Relaxed structures: amorphous SiO2/HfO2 with an oxide layer of 50% Bi and 50% Ta

Each slab has the added oxide between SiO2 below and HfO2 above. Learned potentials melted, quenched and relaxed it. DFT then relaxed only its middle, for up to 12 steps.

A slab (Bi4Hf24O112Si24Ta4), relaxed in r2SCAN:
168
Lattice="10.5 0 0 0 10.5 0 0 0 30" pbc="T T F"
O 9.397 2.346 5.344
O 0.727 4.237 5.377
O 8.346 4.826 5.351
Si 9.644 3.925 5.745
O 1.41 1.772 5.813
O 10.32 10.194 5.835
O 3.377 3.662 6.021
O 6.551 6.678 5.957
Si 10.37 1.303 6.13
Si 1.814 3.294 6.224
O 2.364 9.515 6.338
Si 7.235 5.285 6.467
O 6.019 4.172 6.612
O 4.699 8.564 6.563
Si 0.819 9.331 6.789
O 4.219 6.012 6.882
Si 5.361 7.169 6.949
Si 4.443 4.417 7.005
O 0.429 7.787 7.118
O 9.6 4.135 7.332
Si 3.451 9.07 7.467
O 9.992 1.498 7.711
O 1.483 3.366 7.822
O 7.773 5.666 7.977
O 2.749 7.837 8.304
O 0.869 9.965 8.289
O 4.112 3.984 8.53
Si 0.24 4.218 8.451
Si 1.226 7.245 8.466
O 5.928 7.349 8.477
O 4.053 10.207 8.47
O 0.948 5.666 8.562
Si 10.428 0.563 8.964
Si 7.13 6.516 9.181
O 6.492 10.319 9.546
Si 4.958 0.286 9.64
O 9.047 10.497 9.588
O 4.94 1.895 9.734
Si 4.031 3.212 9.926
O 10.066 3.807 9.868
O 8.305 7.345 9.95
O 0.98 7.671 10.024
O 0.707 1.121 10.23
O 6.463 5.543 10.261
O 2.548 2.823 10.401
Si 7.751 0.064 10.542
O 4.25 10.193 10.939
O 4.54 4.111 11.155
Si 1.549 1.946 11.307
O 7.545 1.367 11.457
Si 10.144 4.156 11.473
Si 5.432 5.416 11.487
Si 0.851 7.091 11.535
Si 8.516 7.861 11.492
O 0.493 5.516 11.56
O 4.526 6.76 11.646
O 7.846 9.324 11.605
O 10.039 7.928 12.021
O 0.531 2.933 12.128
O 8.693 4.315 12.221
O 2.334 0.932 12.309
Si 3.735 0.09 12.398
O 7.673 6.927 12.503
O 2.133 7.23 12.522
O 6.26 4.923 12.804
Si 3.714 7.493 12.898
O 3.699 9.129 13.085
O 4.838 0.952 13.189
Bi 6.576 2.112 13.168
Si 7.924 5.451 13.247
O 9.431 5.87 14.028
O 4.7 7.073 14.127
Bi 6.434 9.157 14.267
O 3.257 4.949 14.531
O 7.232 0.742 14.697
O 7.278 5.438 14.827
Hf 5.16 5.337 15.164
Bi 1.486 4.585 15.37
O 2.598 8.189 15.522
Ta 8.853 6.697 15.649
O 7.704 8.146 15.572
O 5.034 3.271 15.735
O 10.488 7.684 15.889
O 5.202 9.284 15.894
O 3.019 0.664 16.494
Si 1.44 7.685 16.567
Bi 7.475 1.845 16.68
O 2.263 3.171 16.663
Ta 3.566 9.416 16.702
O 5.26 5.882 16.974
O 1.757 6.107 17.003
Ta 3.969 2.458 17.051
O 8.927 5.634 17.121
O 5.528 1.139 17.307
O 8.764 0.423 17.38
O 1.845 8.763 17.724
O 4.274 3.729 18.462
O 4.114 9.349 18.564
O 7.18 4.332 18.861
O 0.103 4.4 18.922
O 3.529 1.418 18.963
O 0.144 1.612 18.985
Hf 5.501 5.572 18.982
O 0.061 6.936 19
O 7.14 6.867 18.984
O 7.26 1.665 19.074
O 3.604 6.535 19.097
O 7.192 9.679 19.051
O 10.476 9.701 19.079
Hf 1.719 0.31 19.241
Hf 8.857 5.556 19.201
Hf 1.691 5.707 19.153
Hf 5.525 0.302 19.282
Ta 8.87 0.275 19.327
Hf 3.731 2.928 20.437
Hf 0.178 3.001 20.428
O 2.078 4.085 20.386
Hf 3.709 8.074 20.445
Hf 7.131 3.091 20.501
Hf 0.1 8.228 20.519
Hf 7.107 8.177 20.503
O 2.018 9.329 20.541
O 8.9 4.09 20.722
O 5.348 4.154 20.665
O 5.324 9.341 20.734
O 8.838 9.362 20.794
O 1.859 1.543 20.905
O 8.951 1.527 20.897
O 5.396 1.578 20.884
O 1.807 6.823 20.915
O 5.413 6.821 20.893
O 8.884 6.826 20.93
O 0.137 2.701 22.582
O 3.643 2.697 22.58
O 7.143 2.699 22.581
O 3.642 7.949 22.592
O 0.135 7.952 22.594
O 7.143 7.951 22.593
O 0.144 0.173 22.78
O 3.644 0.17 22.777
O 7.145 0.171 22.78
O 0.145 5.426 22.788
O 3.645 5.424 22.783
O 7.146 5.424 22.785
Hf 1.894 1.286 23.063
Hf 5.396 1.285 23.063
Hf 8.894 1.289 23.066
Hf 1.894 6.538 23.077
Hf 5.396 6.537 23.077
Hf 8.894 6.542 23.08
Hf 0.145 3.95 24.169
Hf 3.645 3.948 24.166
Hf 7.146 3.948 24.168
Hf 0.143 9.205 24.176
Hf 3.644 9.204 24.172
Hf 7.144 9.203 24.175
O 1.893 2.656 24.534
O 5.394 2.655 24.535
O 8.893 2.656 24.54
O 1.891 7.909 24.547
O 5.393 7.908 24.549
O 1.898 5.096 24.6
O 5.395 5.095 24.599
O 8.896 5.097 24.601
O 8.892 7.909 24.555
O 1.895 10.351 24.594
O 5.393 10.351 24.595
O 8.895 10.352 24.597

A slab (Bi4Hf24O112Si24Ta4), relaxed in r2SCAN:
168
Lattice="10.5 0 0 0 10.5 0 0 0 30" pbc="T T F"
O 9.19 0.723 5.346
O 6.332 1.3 5.325
O 3.861 0.31 5.488
O 1.359 10.039 5.572
O 3.289 8.157 5.752
O 3.444 5.372 5.904
Si 7.74 1.018 6.099
Si 2.856 9.693 6.134
Si 10.483 0.13 6.217
Si 4.929 1.329 6.179
O 4.402 2.863 6.259
Si 3.821 6.833 6.531
O 5.456 6.79 6.548
O 7.414 4.981 6.818
O 1.947 3.514 6.904
Si 3.469 4.04 6.854
O 8.003 7.577 6.914
O 7.447 10.14 6.881
O 0.426 1.409 7.087
O 7.867 2.301 7.086
O 9.841 3.925 7.052
O 9.927 9.384 7.09
Si 6.879 6.454 7.243
Si 0.567 2.962 7.478
Si 8.284 3.799 7.514
Si 8.409 9.022 7.519
O 5.157 0.792 7.712
O 3.045 9.826 7.765
O 3.082 6.84 8.009
O 3.98 4.497 8.359
O 5.314 8.679 8.532
Si 4.472 10.071 8.538
O 6.716 6.516 8.862
O 0.556 2.949 9.096
O 8.104 3.951 9.105
O 8.279 9.181 9.111
Si 3.272 5.683 9.171
Si 5.612 7.407 9.644
O 4.484 0.264 10.029
O 2.193 4.798 10.022
O 6.261 2.495 10.11
O 4.295 6.507 10.1
Si 0.873 3.842 10.4
O 9.475 0.638 10.546
Si 7.45 3.526 10.516
Si 8.3 9.998 10.517
Si 5.599 1.186 10.879
O 6.881 0.139 10.967
O 10.496 5.03 11.079
O 6.228 7.537 11.139
O 6.923 4.876 11.243
O 0.695 2.604 11.504
O 8.536 2.84 11.533
O 8.719 8.841 11.531
Si 9.767 1.768 11.7
Si 6.512 6.207 12.101
O 4.96 1.842 12.2
Si 0.535 5.678 12.496
O 10.397 7.172 12.575
Bi 4.036 3.907 12.683
O 2.128 5.752 12.736
Si 8.954 7.875 12.753
O 5.255 5.704 12.988
O 7.79 6.751 12.98
O 9.736 1.015 13.149
O 10.377 4.778 13.689
O 9.013 8.814 14.082
O 1.295 9.734 14.144
Bi 2.805 7.748 14.153
O 4.843 8.431 14.439
Ta 10.212 10.307 14.649
O 4.213 3.711 14.73
Si 0.441 4.923 15.229
O 6.745 4.345 15.268
Bi 8.402 3.075 15.507
O 1.445 3.705 15.528
O 0.903 6.488 15.457
O 3.438 6.095 15.713
O 10.357 1.333 15.815
Si 5.619 8.216 15.82
Ta 5.111 4.834 15.952
O 9.564 4.688 16.098
O 5.882 6.619 16.085
Bi 8.702 7.339 16.105
O 7.106 8.784 16.259
O 2.92 0.9 16.37
O 2.372 8.589 16.417
O 9.903 9.243 16.446
Hf 1.5 2.122 16.749
O 4.848 9.098 16.986
Ta 2.29 6.809 17.12
O 6.765 0.506 17.472
O 7.944 3.162 17.556
O 5.147 3.839 17.618
O 1.147 5.417 17.73
Hf 3.067 10.052 17.802
O 1.106 0.384 18.174
O 2.554 3.357 18.176
O 9.177 7.284 18.197
Hf 6.264 2.151 18.333
O 3.662 6.66 18.328
Ta 6.288 9.381 18.422
O 4.368 1.134 18.527
Hf 10.184 9.148 18.46
O 0.339 2.871 18.574
O 6.456 7.481 18.612
O 1.281 7.941 18.711
Si 1.286 4.282 18.883
O 8.213 9.4 19.137
Hf 8.986 3.583 19.361
O 4.514 9.195 19.355
O 7.834 1.931 19.629
Hf 4.014 3.788 19.601
O 10.487 4.958 19.824
O 7.822 5.051 19.825
Hf 8.002 6.961 19.951
O 2.313 4.927 20.067
O 5.091 5.26 20.141
Hf 4.644 7.13 20.132
Hf 1.095 1.285 20.182
O 2.544 10.4 20.171
O 5.474 2.513 20.287
O 10.202 10.312 20.261
O 6.336 10.445 20.263
Hf 1.094 6.671 20.398
Hf 4.376 0.62 20.498
Hf 8.305 0.372 20.652
O 2.849 2.393 20.816
O 9.826 7.628 20.798
O 9.86 2.383 20.909
O 2.812 7.581 20.923
O 6.402 7.769 20.982
O 1.062 1.273 22.502
O 4.559 1.274 22.504
O 8.061 1.273 22.503
O 1.063 6.524 22.507
O 4.56 6.523 22.508
O 8.058 6.525 22.507
O 1.06 3.795 22.695
O 4.56 3.795 22.7
O 8.061 3.795 22.698
O 1.06 9.045 22.698
O 4.563 9.047 22.697
O 8.059 9.045 22.701
Hf 2.809 2.677 22.988
Hf 6.31 2.678 22.988
Hf 9.81 2.677 22.988
Hf 2.811 7.928 22.991
Hf 6.309 7.926 22.994
Hf 9.81 7.927 22.992
Hf 1.061 0.012 24.084
Hf 4.562 0.012 24.085
Hf 8.061 0.011 24.086
Hf 1.061 5.261 24.086
Hf 4.56 5.261 24.089
Hf 8.06 5.261 24.087
O 2.809 1.301 24.46
O 6.311 1.295 24.455
O 9.81 1.297 24.456
O 2.808 4.11 24.514
O 6.311 4.106 24.517
O 9.811 4.108 24.515
O 6.307 6.546 24.463
O 9.81 6.548 24.461
O 2.81 6.552 24.463
O 2.812 9.361 24.513
O 6.309 9.355 24.522
O 9.811 9.357 24.518

A slab (Bi4Hf24O112Si24Ta4), relaxed in r2SCAN:
168
Lattice="10.5 0 0 0 10.5 0 0 0 30" pbc="T T F"
O 3.067 4.83 5.368
O 4.667 7.1 5.436
O 5.625 4.54 5.487
O 2.52 8.545 5.563
O 5.421 1.825 5.748
O 1.335 2.779 5.777
O 0.708 10.421 5.82
Si 4.436 5.567 5.882
O 0.04 7.7 5.897
O 4.965 9.688 5.88
O 9.241 5.176 6.008
O 7.597 3.036 6.247
Si 4.02 8.399 6.172
O 3.071 0.876 6.269
Si 1.106 8.886 6.28
Si 1.522 1.25 6.383
Si 5.995 3.208 6.352
Si 2.011 4.146 6.41
Si 4.64 0.647 6.514
Si 10.241 6.297 6.675
O 1.077 5.396 6.864
Si 8.636 4.002 6.977
O 4.352 5.691 7.502
O 9.753 3.099 7.718
O 2.792 3.655 7.763
O 3.855 8.33 7.802
O 1.115 1.322 7.928
O 5.402 3.393 7.877
O 1.316 8.785 7.907
O 5.012 0.699 8.098
O 7.817 4.798 8.134
O 9.558 6.74 8.095
Si 4.153 4.334 8.361
Si 10.461 2.067 8.736
Si 2.661 8.774 8.824
Si 8.626 5.834 9.063
O 9.39 0.901 9.175
O 2.952 10.28 9.397
Si 4.488 0.302 9.57
O 4.179 4.633 9.955
O 2.497 7.776 10.043
O 0.477 2.768 10.081
O 9.612 5.002 10.063
O 7.659 6.587 10.09
O 5.233 9.479 10.131
O 4.84 1.553 10.513
Si 8.804 0.417 10.607
O 1.705 4.958 10.586
O 7.656 9.792 10.603
Si 0.292 4.219 10.822
Bi 6.434 2.855 10.97
Si 3.172 4.987 11.232
O 8.17 1.706 11.335
Si 6.26 9.396 11.364
O 10.038 10.178 11.429
Si 7.72 6.939 11.684
Si 2.664 7.853 11.656
O 6.438 7.88 11.89
O 3.33 6.411 11.966
O 9.094 7.72 12.036
O 1.157 8.14 12.209
O 3.603 8.989 12.236
Si 10.218 8.822 12.332
O 3.505 3.897 12.38
O 0.057 3.968 12.384
O 7.588 5.657 12.672
O 5.898 10.286 12.675
O 5.841 2.745 12.938
Bi 0.558 2.033 13.062
O 3.01 1.108 13.169
Si 4.678 3.706 13.51
Ta 4.096 10.297 13.614
O 5.321 5.157 13.847
O 10.091 9.406 13.881
O 9.156 1.8 13.961
Si 6.851 5.605 14.154
Bi 8.331 0.173 14.722
O 6.787 7.17 14.655
O 2.994 9.156 14.803
O 4.114 3.136 14.911
O 1.143 7.179 15.04
O 1.091 2.383 15.08
O 7.531 4.689 15.29
O 4.772 0.316 15.382
Hf 1.023 9.045 15.405
Si 6.725 7.696 16.18
O 9.916 0.097 16.285
O 8.05 8.581 16.483
O 2.002 0.056 16.576
O 2.788 5.251 16.56
O 5.459 8.572 16.614
Ta 3.619 3.643 16.658
Ta 3.891 9.718 16.741
Ta 0.829 1.645 16.756
O 9.922 5.422 16.786
Hf 1.1 6.383 16.837
Hf 8.167 4.828 17.221
O 6.654 6.392 17.159
O 0.301 8.297 17.199
O 9.809 2.759 17.264
O 2.961 8.117 17.41
O 2.34 2.576 17.465
O 4.984 3.623 17.869
Hf 9.244 9.299 17.955
O 4.271 0.131 18.341
O 8.334 0.59 18.719
O 0.608 1.039 18.765
O 8.275 6.131 18.87
O 1.438 6.256 18.867
O 7.873 3.624 18.98
O 4.597 5.981 19.092
Hf 9.414 2.254 19.158
Hf 6.371 7.082 19.194
O 7.573 8.717 19.262
Hf 3.114 7.398 19.352
O 4.947 8.408 19.908
O 9.986 9.25 19.889
O 2.64 3.828 20.045
Bi 4.652 4.08 20.078
O 2.492 9.156 20.126
O 10.121 3.766 20.308
Hf 4.384 10.311 20.349
Hf 1.201 5.1 20.52
Hf 8.432 5.052 20.515
Hf 8.067 10.178 20.531
Hf 1.05 10.475 20.457
O 6.264 0.61 20.865
O 6.633 6.106 20.91
O 2.842 0.997 20.981
O 9.667 1.061 20.99
O 9.917 6.226 21.048
O 2.7 6.405 21.071
O 1.083 5.003 22.635
O 4.58 5.001 22.637
O 8.08 5.002 22.635
O 1.081 10.253 22.634
O 4.58 10.251 22.635
O 8.082 10.252 22.632
O 1.083 2.28 22.828
O 4.582 2.279 22.829
O 8.081 2.279 22.828
O 1.082 7.529 22.829
O 4.582 7.528 22.832
O 8.083 7.528 22.828
Hf 2.831 1.166 23.119
Hf 6.331 1.166 23.117
Hf 9.832 1.167 23.117
Hf 2.831 6.415 23.12
Hf 6.331 6.415 23.12
Hf 9.832 6.416 23.119
Hf 1.083 3.751 24.218
Hf 4.582 3.751 24.219
Hf 8.082 3.751 24.218
Hf 1.082 9.003 24.218
Hf 4.583 9.001 24.219
Hf 8.082 9.002 24.216
O 2.833 2.604 24.643
O 6.332 2.606 24.643
O 9.831 2.604 24.642
O 2.829 5.046 24.595
O 6.331 5.047 24.594
O 9.831 5.045 24.591
O 2.832 7.855 24.644
O 6.333 7.857 24.642
O 9.832 7.855 24.643
O 2.829 10.296 24.592
O 6.332 10.297 24.591
O 9.83 10.296 24.589

A slab (Bi4Hf24O112Si24Ta4), relaxed in r2SCAN:
168
Lattice="10.5 0 0 0 10.5 0 0 0 30" pbc="T T F"
O 4.816 9.271 5.445
O 5.303 1.534 5.571
O 2.946 6.941 5.668
O 7.318 10.379 5.656
O 1.127 8.597 5.759
O 5.71 4.229 5.872
Si 5.718 0.02 6.018
O 1.994 0.681 6.088
O 0.053 6.23 6.235
O 5.503 6.865 6.153
Si 4.252 7.87 6.161
O 3.381 3.003 6.419
O 7.854 5.862 6.371
Si 1.434 7.113 6.354
O 9.991 10.393 6.362
O 0.699 2.908 6.528
Si 5.011 2.874 6.453
O 8.59 2.023 6.646
Si 1.025 9.971 6.587
Si 8.499 0.38 6.668
Si 6.28 5.552 6.659
Si 2.096 2.129 6.844
Si 9.253 5.872 7.203
Si 9.8 2.844 7.375
O 5.594 0.103 7.642
O 3.852 8.416 7.627
O 9.397 4.352 7.742
O 5.571 2.79 7.998
O 1.685 7.072 7.973
O 1.512 9.627 8.117
O 8.112 10.235 8.111
O 6.005 5.307 8.26
O 2.183 1.842 8.449
O 9.069 6.907 8.466
Si 2.499 8.381 8.509
O 10.091 1.973 8.712
Si 6.66 10.375 8.823
Si 5.738 3.947 9.136
O 6.294 8.819 9.162
Bi 2.504 4.628 9.447
Si 0.941 1.675 9.548
O 7.115 3.731 9.94
O 4.377 3.989 9.995
Si 9.104 7.308 10.069
O 2.812 8.319 10.062
O 6.583 0.714 10.202
O 9.711 8.802 10.239
O 0.771 0.39 10.45
O 1.241 3.007 10.509
Si 6.205 8.006 10.541
O 4.977 6.949 10.583
O 7.609 7.237 10.691
O 10.007 6.293 10.943
O 2.575 5.879 11.013
Si 3.464 7.231 11.138
Si 10.416 9.767 11.348
Si 7.532 3.571 11.515
Si 5.884 0.262 11.642
O 8.609 2.374 11.681
O 5.915 9.137 11.667
O 4.447 0.971 11.752
O 8.226 4.871 12.132
Si 1.146 3.113 12.226
O 6.148 3.286 12.225
O 0.93 8.977 12.286
O 9.274 10.48 12.266
Si 9.669 5.567 12.396
O 0.339 4.437 12.516
O 2.658 3.053 12.613
O 3.499 7.803 12.61
O 0.425 1.809 12.79
Si 9.301 1.503 12.876
Hf 4.518 2.66 13.034
O 6.629 0.674 13.056
Bi 2.652 9.544 13.327
O 9.628 6.429 13.716
O 4.316 4.56 13.899
O 8.909 1.915 14.361
Si 5.963 0.451 14.558
O 4.59 1.353 14.568
O 5.547 9.346 14.578
O 6.503 3.611 15.078
O 2.321 8.564 15.112
Ta 5.238 5.002 15.383
O 6.665 6.416 15.425
O 6.907 0.825 15.767
O 4.241 6.734 15.783
O 1.206 5.974 15.94
Bi 9.503 6.329 15.935
Ta 5.832 8.079 15.934
Hf 7.87 2.622 15.999
O 8.845 4.358 16.47
Ta 2.343 7.279 16.497
Bi 2.7 2.191 16.77
O 4.326 4.132 16.786
O 7.429 8.78 16.754
O 4.649 8.695 17.23
O 1.073 8.322 17.44
O 7.188 2.849 17.936
O 1.45 1.046 17.986
O 3.969 1.142 18.055
O 9.353 0.614 18.231
O 9.426 6.134 18.284
O 3.001 6.489 18.279
Ta 7.896 9.821 18.349
O 6.357 0.454 18.469
O 6.081 5.499 18.543
O 2.506 3.358 18.604
Hf 8.285 4.468 18.689
Hf 4.112 4.696 18.772
Hf 0.71 9.811 18.754
O 9.958 3.452 18.984
Hf 4.721 9.731 18.958
O 9.319 8.752 19.061
O 2.715 9.511 19.188
O 6.705 8.598 19.293
Hf 2.835 1.67 19.754
Hf 6.315 1.998 19.88
O 4.637 3.111 19.916
Hf 9.541 1.878 19.996
Hf 9.905 6.999 20.017
Hf 6.103 6.864 20.054
Hf 2.617 7.481 20.099
O 4.519 8.221 20.29
O 0.856 8.462 20.337
O 7.944 0.545 20.407
O 0.893 0.855 20.41
O 7.855 3.19 20.354
O 8.004 5.997 20.435
O 4.545 0.63 20.489
O 4.319 5.79 20.492
O 1.063 5.952 20.46
O 2.71 1.789 22.114
O 6.206 1.786 22.115
O 9.71 1.785 22.12
O 2.712 7.039 22.121
O 6.208 7.035 22.124
O 9.707 7.035 22.124
O 2.705 4.512 22.316
O 6.206 4.511 22.315
O 9.711 4.508 22.315
O 2.706 9.764 22.319
O 6.208 9.758 22.314
O 9.707 9.759 22.311
Hf 0.956 0.375 22.601
Hf 4.459 0.373 22.602
Hf 7.957 0.374 22.601
Hf 0.957 5.624 22.608
Hf 4.456 5.626 22.609
Hf 7.959 5.625 22.606
Hf 2.707 3.036 23.701
Hf 6.205 3.038 23.699
Hf 9.708 3.039 23.702
Hf 2.707 8.289 23.706
Hf 6.208 8.287 23.706
Hf 9.708 8.291 23.703
O 0.965 1.743 24.074
O 4.459 1.743 24.073
O 7.95 1.746 24.071
O 0.956 4.183 24.134
O 4.453 4.183 24.13
O 7.959 4.185 24.126
O 0.964 6.996 24.078
O 4.458 6.992 24.083
O 7.959 6.995 24.079
O 0.953 9.436 24.128
O 4.459 9.433 24.127
O 7.958 9.437 24.127

A slab (Bi4Hf24O112Si24Ta4), relaxed in r2SCAN:
168
Lattice="10.5 0 0 0 10.5 0 0 0 30" pbc="T T F"
O 3.835 1.949 5.404
O 5.42 7.312 5.403
O 4.566 9.791 5.486
O 7.179 9.641 5.564
O 4.214 4.76 5.651
O 2.009 0.063 5.837
O 2.869 7.014 5.942
O 0.617 8.298 5.894
O 9.753 10.49 5.896
Si 3.579 0.453 6.047
O 0.619 5.64 6.03
Si 5.799 8.831 5.969
Si 4.319 6.324 6.146
Si 3.627 3.347 6.25
O 7.817 1.751 6.253
Si 8.202 0.136 6.376
O 2.006 3.444 6.428
Si 0.658 9.84 6.392
O 9.778 3.491 6.538
Si 1.352 7.005 6.49
Si 0.667 4.243 6.86
Si 8.435 2.931 7.238
O 3.978 0.544 7.625
O 4.425 3.103 7.646
O 5.976 8.555 7.562
O 4.625 6.351 7.749
O 7.401 4.099 7.761
O 0.725 9.852 8.001
O 8.092 10.269 7.971
O 1.272 7.04 8.124
Si 4.677 1.736 8.484
O 0.771 4.534 8.459
O 8.822 2.155 8.605
Si 5.634 7.336 8.575
O 6.238 1.427 8.808
Si 7.788 0.97 9.019
O 6.863 6.361 9.025
Si 7.067 4.787 9.197
Si 1.418 5.834 9.26
Si 0.547 9.588 9.625
O 5.6 4.354 9.821
O 2.977 5.651 9.79
O 4.93 8.093 9.798
O 3.898 1.859 9.918
O 8.419 4.594 10.06
O 9.624 8.945 10.121
O 0.624 0.588 10.307
O 1.746 8.707 10.282
O 7.901 0.318 10.497
O 0.264 3.229 10.499
O 0.341 5.833 10.519
Si 4.348 5.14 10.601
Si 9.855 4.546 10.817
O 7.196 8.205 11.068
Si 8.384 9.355 11.13
Si 0.633 1.871 11.27
Si 5.625 7.844 11.264
Si 3.665 2.421 11.422
O 5.131 6.276 11.48
O 3.721 4.019 11.572
Bi 2.963 9.61 11.799
O 2.168 1.945 11.881
O 4.906 8.805 12.306
O 4.826 1.83 12.397
O 10.024 1.77 12.449
O 9.412 4.362 12.374
O 7.445 2.559 12.637
O 8.767 9.465 12.677
Si 8.993 2.92 13.022
Si 6.019 2.356 13.398
O 2.431 8.61 13.507
O 5.597 3.76 14.113
Bi 1.617 6.569 14.238
O 1.074 4.391 14.364
O 3.651 5.913 14.479
O 6.175 1.25 14.574
O 9.2 2.912 14.608
Bi 8.475 10.012 14.76
Bi 4.062 9.366 15.19
O 1.26 1.592 15.465
Ta 4.943 5.011 15.454
Ta 0.397 3.238 15.586
O 9.765 8.435 15.555
O 6.894 8.937 15.643
O 6.227 6.285 15.705
O 2.149 9.431 16.107
O 1.425 6.814 16.352
Hf 6.081 2.006 16.491
O 4.304 3.299 16.453
O 4.208 0.507 16.715
O 7.949 1.038 16.8
O 6.841 3.759 16.82
O 9.224 5.761 16.816
O 1.551 3.823 17.002
O 4.487 8.229 17.01
Hf 1.777 0.546 17.094
O 3.96 5.615 17.124
Ta 10.058 7.412 17.063
Hf 6.556 7.701 17.14
O 9.597 3.121 17.157
Si 9.066 1.684 17.786
O 10.4 0.728 17.874
Ta 3.183 4.005 17.919
O 8.463 8.11 18.04
Hf 2.875 7.315 18.055
Hf 8.277 4.514 18.154
O 5.831 1.48 18.39
O 2.649 1.947 18.416
O 6.794 5.943 18.488
O 0.764 7.886 18.518
Hf 4.602 10.319 18.617
O 6.211 9.17 18.694
O 2.158 5.504 18.808
O 2.703 9.503 18.779
O 8.264 2.396 19.051
O 9.621 5.21 19.52
O 4.305 6.951 19.488
O 4.214 3.689 19.56
Hf 7.785 9.041 20.001
O 9.653 9.479 20.055
Hf 6.391 2.082 20.208
Hf 5.776 5.872 20.228
Hf 1.023 9.193 20.232
Hf 0.831 5.52 20.329
O 4.525 0.939 20.353
Hf 2.892 2.119 20.404
O 6.786 4.025 20.653
O 7.234 0.357 20.771
O 1.797 0.492 20.813
O 1.774 3.811 20.831
O 7.082 7.339 20.805
O 1.616 7.363 20.841
O 5.739 9.15 22.449
O 0.491 2.146 22.458
O 5.737 2.162 22.456
O 0.495 5.649 22.459
O 5.74 5.652 22.457
O 0.488 9.155 22.452
O 8.27 5.65 22.646
O 3.015 9.155 22.644
O 3.016 2.156 22.656
O 8.265 2.156 22.651
O 3.018 5.653 22.652
O 8.262 9.151 22.655
Hf 1.9 0.404 22.938
Hf 7.153 0.404 22.938
Hf 1.903 3.904 22.944
Hf 7.149 3.904 22.941
Hf 1.903 7.404 22.936
Hf 7.152 7.399 22.938
Hf 4.486 2.155 24.042
Hf 9.737 2.151 24.04
Hf 9.736 5.65 24.039
Hf 4.488 5.654 24.042
Hf 4.486 9.153 24.032
Hf 9.739 9.151 24.037
O 0.53 0.399 24.412
O 5.779 0.405 24.405
O 0.529 3.899 24.413
O 5.78 3.907 24.416
O 0.53 7.406 24.406
O 5.78 7.404 24.409
O 3.339 0.402 24.463
O 8.59 0.404 24.465
O 3.339 3.907 24.473
O 8.588 3.904 24.468
O 3.339 7.408 24.463
O 8.59 7.397 24.465
